Relaxed structures: Ibam SiS2(100) on P3221 SiO2(10-10)

2 cells of SiS2(100) on 4 of SiO2(10-10), with [011] along [0001]; the film is strained by +2.1% and −2.0% in the plane and +0.5% along its normal. The learned potential PET-MAD placed the film on the substrate, for up to three pairs of terminations. DFT then relaxed up to 6 Å on each side of the interface, with the rest of the substrate held and the rest of the film rigid, and the same atoms of each slab alone.

The interface (120 O, 56 S and 88 Si atoms), relaxed in r2SCAN+rVV10:
264
Lattice="0 10.7655 0 -9.748 -5.3827 0 0 0 56" pbc="T T F"
O -5.275 -0.878 6.944
O -5.275 4.505 6.944
O -0.401 4.505 6.944
O -0.401 9.888 6.944
Si -4.905 -1.629 8.195
Si -4.905 3.753 8.195
Si -0.031 3.753 8.195
Si -0.031 9.136 8.195
O -5.613 -2.964 8.737
O -5.613 2.419 8.737
O -0.739 2.419 8.737
O -0.739 7.802 8.737
O -8.673 -1.187 9.291
O -3.799 -1.187 9.291
O -8.673 4.196 9.291
O -3.799 4.196 9.291
O -7.62 -4.205 9.881
O -7.62 1.178 9.881
O -2.746 1.178 9.881
O -2.746 6.56 9.881
Si -6.153 1.794 10.127
Si -1.279 1.794 10.127
Si -6.153 7.177 10.127
Si -1.279 7.177 10.127
Si -8.588 -0.003 10.402
Si -3.714 -0.002 10.402
Si -8.588 5.38 10.402
Si -3.714 5.38 10.402
O -5.193 0.599 10.633
O -0.319 0.599 10.633
O -5.193 5.982 10.633
O -0.319 5.982 10.633
O -6.186 -2.411 11.229
O -6.186 2.972 11.229
O -1.312 2.972 11.229
O -1.312 8.355 11.229
O -8.052 -0.623 11.786
O -3.178 -0.623 11.786
O -8.052 4.76 11.786
O -3.178 4.76 11.786
Si -7.129 -1.804 12.389
Si -7.129 3.579 12.389
Si -2.255 3.579 12.389
Si -2.255 8.961 12.389
O -8.072 -2.987 12.953
O -8.072 2.396 12.953
O -3.198 2.396 12.953
O -3.198 7.778 12.953
O -6.204 -1.19 13.554
O -6.204 4.193 13.554
O -1.33 4.193 13.554
O -1.33 9.575 13.554
O -5.219 1.19 14.122
O -0.345 1.19 14.122
O -5.219 6.573 14.122
O -0.345 6.573 14.122
Si -8.616 -3.588 14.348
Si -8.616 1.794 14.348
Si -3.742 1.794 14.348
Si -3.742 7.177 14.348
Si -6.179 0 14.648
Si -1.305 0 14.648
Si -6.179 5.383 14.648
Si -1.305 5.383 14.648
O -7.656 0.604 14.874
O -2.782 0.604 14.874
O -7.656 5.987 14.874
O -2.782 5.987 14.874
O -8.641 -2.398 15.443
O -8.641 2.984 15.443
O -3.767 2.984 15.443
O -3.767 8.367 15.443
O -5.636 -0.604 16.04
O -5.636 4.779 16.04
O -0.762 4.779 16.04
O -0.762 10.161 16.04
Si -9.575 -1.794 16.609
Si -4.701 -1.794 16.609
Si -9.575 3.589 16.609
Si -4.701 3.589 16.609
O -5.636 -2.984 17.177
O -5.636 2.398 17.177
O -0.762 2.398 17.177
O -0.762 7.781 17.177
O -8.641 -1.19 17.775
O -3.767 -1.19 17.775
O -8.641 4.193 17.775
O -3.767 4.193 17.775
O -7.656 -4.193 18.343
O -7.656 1.19 18.343
O -2.782 1.19 18.343
O -2.782 6.573 18.343
Si -6.179 1.794 18.569
Si -1.305 1.794 18.569
Si -6.179 7.177 18.569
Si -1.305 7.177 18.569
Si -8.616 0 18.869
Si -3.742 0 18.869
Si -8.616 5.383 18.869
Si -3.742 5.383 18.869
O -5.219 0.604 19.095
O -0.345 0.604 19.095
O -5.219 5.987 19.095
O -0.345 5.987 19.095
O -6.204 -2.398 19.663
O -6.204 2.984 19.663
O -1.33 2.984 19.663
O -1.33 8.367 19.663
O -8.073 -0.604 20.261
O -3.199 -0.604 20.261
O -8.073 4.779 20.261
O -3.199 4.779 20.261
Si -7.138 -1.794 20.83
Si -7.138 3.588 20.83
Si -2.264 3.588 20.83
Si -2.264 8.971 20.83
O -8.073 -2.984 21.398
O -8.073 2.398 21.398
O -3.199 2.398 21.398
O -3.199 7.781 21.398
O -6.204 -1.19 21.996
O -6.204 4.193 21.996
O -1.33 4.193 21.996
O -1.33 9.575 21.996
O -5.219 1.19 22.564
O -0.345 1.19 22.564
O -5.219 6.573 22.564
O -0.345 6.573 22.564
Si -8.616 -3.588 22.79
Si -8.616 1.794 22.79
Si -3.742 1.794 22.79
Si -3.742 7.177 22.79
Si -6.178 0.004 23.079
Si -1.287 -0.035 23.119
Si -6.178 5.387 23.092
Si -1.307 5.401 23.076
O -7.657 0.59 23.297
O -2.76 0.615 23.333
O -7.648 6.013 23.35
O -2.791 5.98 23.312
O -8.791 -2.332 23.735
O -3.763 2.994 23.942
O -3.774 8.358 23.877
O -8.613 2.917 23.97
O -5.569 -0.556 24.462
O -5.626 4.806 24.477
O -0.687 4.962 24.497
O -0.804 9.941 24.46
Si -9.642 -1.74 24.95
Si -4.753 -1.83 25.007
Si -4.583 3.77 25.135
Si -9.477 3.562 25.185
O -5.798 -2.939 25.545
O -1.098 2.675 25.458
O -5.451 2.615 25.862
O -8.439 -1.54 25.97
O -8.603 4.571 26.119
O -3.748 4.658 26.243
O -0.216 7.737 26.17
O -3.831 -1.45 26.267
O -2.065 0.427 26.479
O -6.927 0.602 26.718
Si -1.331 1.82 26.795
Si -6.038 -3.231 27.132
Si -5.76 1.643 27.096
Si -7.814 -0.673 27.164
Si -3.295 -0.293 27.231
O -9.578 -3.881 27.283
Si -8.516 5.676 27.275
O -7.048 6.292 27.269
O -1.981 6.311 27.386
O -4.453 0.784 27.474
Si -3.471 5.676 27.513
Si -0.419 6.777 27.505
O -9.228 0.051 27.643
O -4.605 6.88 27.657
O -6.74 -1.843 27.777
O -2.258 2.569 27.887
O -6.152 2.564 28.369
O -0.077 7.649 28.829
S -2.704 -1.262 29.013
S -8.83 4.954 29.236
Si -2.822 2.699 29.423
S -3.56 4.712 29.467
Si -1.096 -0.289 30.023
Si -6.183 2.196 29.983
Si -8.884 2.719 30.134
S -7.755 0.786 30.261
S -4.247 1.508 30.499
S -1.16 1.815 30.567
S -7.005 3.67 31.167
S -0.647 8.974 31.508
S -0.147 4.879 32.428
S -4.808 7.55 32.432
S -8.346 -3.769 32.572
S -3.619 4.173 32.824
Si -6.557 -3.35 33.647
Si -9.033 -2.045 33.63
Si -1.771 4.607 33.78
Si -4.177 6.001 33.762
S -7.197 -1.552 34.613
S -2.358 6.38 34.821
S -0.945 3.028 34.952
S -5.93 5.86 34.968
S -3.656 -1.021 35.364
S -8.53 1.671 35.364
S -5 2.286 35.364
S -0.126 10.36 35.364
Si -1.891 -0.712 36.527
Si -4.329 0.631 36.532
Si -6.765 1.979 36.527
Si -9.203 3.323 36.532
S -6.095 0.326 37.695
S -2.567 0.936 37.699
S -7.441 3.628 37.699
S -1.221 8.4 37.695
S -8.53 -3.712 38.168
S -3.656 4.362 38.168
S -0.126 4.977 38.168
S -5 7.669 38.168
Si -6.765 -3.404 39.331
Si -9.203 -2.06 39.337
Si -1.891 4.67 39.331
Si -4.329 6.014 39.337
S -7.441 -1.755 40.503
S -1.221 3.017 40.499
S -6.095 5.709 40.499
S -2.567 6.319 40.503
S -3.656 -1.021 40.972
S -8.53 1.671 40.972
S -5 2.286 40.972
S -0.126 10.36 40.972
Si -1.891 -0.712 42.135
Si -4.329 0.631 42.141
Si -6.765 1.979 42.135
Si -9.203 3.323 42.141
S -6.095 0.326 43.304
S -2.567 0.936 43.308
S -7.441 3.628 43.308
S -1.221 8.4 43.304
S -8.51 -3.725 43.792
S -3.636 4.349 43.792
S -0.109 4.971 43.79
S -4.983 7.663 43.79
Si -6.746 -3.414 44.953
Si -9.183 -2.067 44.956
Si -1.872 4.66 44.953
Si -4.309 6.007 44.956
S -7.426 -1.767 46.13
S -1.195 3.013 46.127
S -6.069 5.704 46.127
S -2.551 6.307 46.13
S -3.652 -1.06 46.716
S -8.526 1.631 46.716
S -4.981 2.285 46.703
S -0.107 10.359 46.703
Si -1.877 -0.729 47.856
Si -4.314 0.619 47.857
Si -6.751 1.963 47.856
Si -9.188 3.31 47.857
S -6.077 0.306 49.022
S -2.547 0.937 49.014
S -7.421 3.629 49.014
S -1.203 8.38 49.022

The strained slab of Ibam SiS2(100) alone (56 S and 28 Si atoms), relaxed in r2SCAN+rVV10:
84
Lattice="0 10.7655 0 -9.748 -5.3827 0 0 0 33.6" pbc="T T F"
S -3.688 -1.021 7.123
S -8.562 1.671 7.123
S -5.035 2.295 7.128
S -0.161 10.369 7.128
Si -1.926 -0.71 8.284
Si -4.363 0.635 8.286
Si -6.8 1.982 8.284
Si -9.237 3.327 8.286
S -6.136 0.309 9.436
S -2.592 0.959 9.44
S -7.466 3.65 9.44
S -1.262 8.383 9.436
S -8.561 -3.695 10.011
S -3.687 4.379 10.011
S -0.167 4.981 10.009
S -5.041 7.673 10.009
Si -6.801 -3.392 11.182
Si -9.239 -2.048 11.187
Si -1.927 4.682 11.182
Si -4.364 6.027 11.187
S -7.473 -1.735 12.35
S -1.256 3.027 12.352
S -6.13 5.718 12.352
S -2.599 6.339 12.35
S -3.708 -1.002 12.824
S -8.582 1.689 12.824
S -5.053 2.304 12.824
S -0.179 10.378 12.824
Si -1.944 -0.694 13.987
Si -4.382 0.65 13.992
Si -6.818 1.997 13.987
Si -9.256 3.341 13.992
S -6.147 0.344 15.155
S -2.62 0.955 15.159
S -7.494 3.646 15.159
S -1.273 8.418 15.155
S -8.582 -3.694 15.628
S -3.708 4.38 15.628
S -0.179 4.995 15.628
S -5.053 7.687 15.628
Si -6.818 -3.385 16.791
Si -9.256 -2.042 16.797
Si -1.944 4.689 16.791
Si -4.382 6.032 16.797
S -7.494 -1.737 17.963
S -1.273 3.036 17.959
S -6.147 5.727 17.959
S -2.62 6.337 17.963
S -3.708 -1.002 18.432
S -8.582 1.689 18.432
S -5.053 2.304 18.433
S -0.179 10.378 18.433
Si -1.944 -0.694 19.595
Si -4.382 0.65 19.601
Si -6.818 1.997 19.595
Si -9.256 3.341 19.601
S -6.147 0.344 20.764
S -2.62 0.955 20.768
S -7.494 3.646 20.768
S -1.273 8.418 20.764
S -0.161 4.989 21.25
S -5.035 7.681 21.25
S -8.562 -3.706 21.252
S -3.688 4.368 21.252
Si -6.799 -3.396 22.413
Si -9.235 -2.049 22.415
Si -1.925 4.678 22.413
Si -4.361 6.026 22.415
S -7.478 -1.749 23.59
S -1.247 3.031 23.587
S -6.121 5.722 23.587
S -2.604 6.326 23.59
S -3.704 -1.042 24.176
S -8.578 1.65 24.176
S -5.033 2.303 24.163
S -0.159 10.377 24.163
Si -1.929 -0.711 25.316
Si -4.366 0.637 25.317
Si -6.803 1.981 25.316
Si -9.24 3.328 25.317
S -6.129 0.324 26.482
S -2.599 0.956 26.474
S -7.473 3.647 26.474
S -1.255 8.398 26.482

The interface (120 O, 56 S and 88 Si atoms), relaxed in r2SCAN+rVV10:
264
Lattice="0 10.7655 0 -9.748 -5.3827 0 0 0 56" pbc="T T F"
O -8.764 -1.437 7.283
O -3.89 -1.437 7.283
O -8.764 3.945 7.283
O -3.89 3.945 7.283
O -6.995 0.761 7.522
O -2.122 0.761 7.522
O -6.995 6.143 7.522
O -2.122 6.143 7.522
Si -8.28 -0.218 8.072
Si -3.406 -0.218 8.072
Si -8.28 5.165 8.072
Si -3.406 5.165 8.072
Si -5.91 1.584 8.29
Si -1.036 1.584 8.29
Si -5.91 6.967 8.29
Si -1.036 6.967 8.29
O -9.342 -4.351 8.379
O -9.342 1.032 8.379
O -4.468 1.032 8.379
O -4.468 6.415 8.379
O -6.19 -2.581 9.235
O -6.19 2.802 9.235
O -1.316 2.802 9.235
O -1.316 8.185 9.235
O -7.778 -0.52 9.637
O -2.904 -0.52 9.637
O -7.778 4.863 9.637
O -2.904 4.863 9.637
Si -7.112 -1.796 10.332
Si -7.112 3.586 10.332
Si -2.238 3.586 10.332
Si -2.238 8.969 10.332
O -8.122 -2.913 10.907
O -8.122 2.47 10.907
O -3.248 2.47 10.907
O -3.248 7.852 10.907
O -6.176 -1.223 11.518
O -6.176 4.16 11.518
O -1.302 4.16 11.518
O -1.302 9.543 11.518
O -5.216 1.18 12.041
O -0.342 1.18 12.041
O -5.216 6.563 12.041
O -0.342 6.563 12.041
Si -8.619 -3.581 12.287
Si -8.619 1.802 12.287
Si -3.745 1.802 12.287
Si -3.745 7.185 12.287
Si -6.179 0 12.587
Si -1.305 0 12.587
Si -6.179 5.383 12.587
Si -1.305 5.383 12.587
O -7.656 0.604 12.813
O -2.782 0.604 12.813
O -7.656 5.987 12.813
O -2.782 5.987 12.813
O -8.641 -2.398 13.382
O -8.641 2.984 13.382
O -3.767 2.984 13.382
O -3.767 8.367 13.382
O -5.636 -0.604 13.979
O -5.636 4.779 13.979
O -0.762 4.779 13.979
O -0.762 10.161 13.979
Si -9.575 -1.794 14.548
Si -4.701 -1.794 14.548
Si -9.575 3.589 14.548
Si -4.701 3.589 14.548
O -5.636 -2.984 15.116
O -5.636 2.398 15.116
O -0.762 2.398 15.116
O -0.762 7.781 15.116
O -8.641 -1.19 15.714
O -3.767 -1.19 15.714
O -8.641 4.193 15.714
O -3.767 4.193 15.714
O -7.656 -4.193 16.282
O -7.656 1.19 16.282
O -2.782 1.19 16.282
O -2.782 6.573 16.282
Si -6.179 1.794 16.508
Si -1.305 1.794 16.508
Si -6.179 7.177 16.508
Si -1.305 7.177 16.508
Si -8.616 0 16.808
Si -3.742 0 16.808
Si -8.616 5.383 16.808
Si -3.742 5.383 16.808
O -5.219 0.604 17.034
O -0.345 0.604 17.034
O -5.219 5.987 17.034
O -0.345 5.987 17.034
O -6.204 -2.398 17.603
O -6.204 2.984 17.603
O -1.33 2.984 17.603
O -1.33 8.367 17.603
O -8.073 -0.604 18.201
O -3.199 -0.604 18.201
O -8.073 4.779 18.201
O -3.199 4.779 18.201
Si -7.138 -1.794 18.769
Si -7.138 3.588 18.769
Si -2.264 3.588 18.769
Si -2.264 8.971 18.769
O -8.073 -2.984 19.337
O -8.073 2.398 19.337
O -3.199 2.398 19.337
O -3.199 7.781 19.337
O -6.204 -1.19 19.935
O -6.204 4.193 19.935
O -1.33 4.193 19.935
O -1.33 9.575 19.935
O -5.219 1.19 20.503
O -0.345 1.19 20.503
O -5.219 6.573 20.503
O -0.345 6.573 20.503
Si -8.616 -3.588 20.729
Si -8.616 1.794 20.729
Si -3.742 1.794 20.729
Si -3.742 7.177 20.729
Si -6.179 0 21.029
Si -1.305 0 21.029
Si -6.179 5.383 21.029
Si -1.305 5.383 21.029
O -7.656 0.604 21.255
O -2.782 0.604 21.255
O -7.656 5.987 21.255
O -2.782 5.987 21.255
O -8.641 -2.398 21.824
O -8.641 2.984 21.824
O -3.767 2.984 21.824
O -3.767 8.367 21.824
O -5.642 -0.617 22.422
O -5.608 4.798 22.422
O -0.753 4.789 22.422
O -0.754 10.175 22.423
Si -9.54 -1.756 23.002
Si -4.744 -1.839 22.98
Si -9.542 3.622 22.989
Si -4.69 3.596 22.996
O -5.679 -3.052 23.502
O -5.659 2.424 23.547
O -0.709 7.831 23.603
O -0.716 2.497 23.686
O -8.553 -1.101 24.1
O -8.569 4.232 24.108
O -3.878 -1.274 24.226
O -3.752 4.138 24.194
O -2.763 1.087 24.496
O -2.742 6.547 24.524
O -7.634 1.282 24.837
O -7.621 6.529 24.863
Si -6.13 7.134 24.943
Si -1.299 7.142 24.924
Si -1.35 1.728 24.951
Si -6.151 1.896 24.989
Si -8.568 0.041 25.248
Si -3.756 0.027 25.188
Si -3.643 5.392 25.218
Si -8.625 5.333 25.29
O -0.359 0.553 25.431
O -5.123 5.99 25.449
O -5.175 0.709 25.494
O -0.314 5.983 25.461
O -6.211 -2.353 25.953
O -6.135 3.123 26.037
O -1.511 8.266 26.088
O -1.622 2.709 26.19
O -8.054 -0.665 26.613
O -3.131 -0.526 26.586
O -2.879 4.955 26.565
O -8.225 4.594 26.66
Si -2.852 8.681 26.878
Si -7.416 -2.088 26.993
Si -2.313 3.63 27.315
Si -7.004 3.735 27.273
O -3.787 7.754 27.623
O -7.932 -3.104 27.988
O -3.63 2.986 28.016
O -7.539 2.474 28.141
S -5.933 4.991 28.566
S -0.884 3.712 28.842
Si -4.557 3.53 29.241
S -1.399 7.021 29.446
Si -7.225 1.89 29.638
S -7.982 -0.036 29.792
S -5.2 1.73 30.126
Si -1.804 5.073 30.213
Si -9.492 1.185 30.719
S -3.708 4.564 30.899
S -8.379 2.93 31.138
S -0.686 5.221 32.044
S -7.038 6.444 32.107
S -5.649 -1.026 32.191
S -0.825 1.652 32.16
S -2.142 9.118 32.183
Si -8.786 -4.025 33.292
Si -6.341 -2.702 33.308
Si -1.473 0.005 33.348
Si -3.9 -1.358 33.355
S -8.111 -2.37 34.463
S -3.238 0.312 34.518
S -9.428 5.072 34.468
S -4.572 7.709 34.465
S -7.033 1.068 35.014
S -2.159 3.759 35.014
S -5.688 4.375 35.014
S -0.814 7.066 35.014
Si -8.797 1.376 36.177
Si -6.359 2.72 36.182
Si -3.923 4.068 36.177
Si -1.485 5.411 36.182
S -9.468 -0.277 37.345
S -4.594 2.415 37.345
S -8.121 3.025 37.349
S -3.247 5.716 37.349
S -5.688 -1.008 37.818
S -0.814 1.683 37.818
S -7.033 6.451 37.818
S -2.159 9.142 37.818
Si -8.797 -4.006 38.981
Si -6.359 -2.663 38.987
Si -3.923 -1.315 38.981
Si -1.485 0.029 38.987
S -9.468 5.106 40.149
S -4.594 7.797 40.149
S -8.121 -2.358 40.153
S -3.247 0.334 40.153
S -7.033 1.068 40.622
S -2.159 3.759 40.622
S -5.688 4.375 40.623
S -0.814 7.066 40.623
Si -8.797 1.376 41.785
Si -6.359 2.72 41.791
Si -3.923 4.068 41.785
Si -1.485 5.411 41.791
S -9.468 -0.277 42.954
S -4.594 2.415 42.954
S -8.121 3.025 42.958
S -3.247 5.716 42.958
S -5.706 -1.014 43.44
S -0.832 1.677 43.44
S -7.052 6.438 43.442
S -2.178 9.13 43.442
Si -8.816 -4.017 44.603
Si -6.38 -2.67 44.605
Si -3.942 -1.325 44.603
Si -1.505 0.022 44.605
S -8.137 -2.369 45.78
S -3.263 0.322 45.78
S -9.494 5.101 45.777
S -4.62 7.793 45.777
S -7.037 1.029 46.366
S -2.163 3.72 46.366
S -5.708 4.373 46.353
S -0.834 7.065 46.353
Si -8.812 1.36 47.506
Si -6.375 2.707 47.507
Si -3.938 4.051 47.506
Si -1.501 5.399 47.507
S -9.486 -0.297 48.672
S -4.612 2.395 48.672
S -8.142 3.026 48.663
S -3.268 5.717 48.663
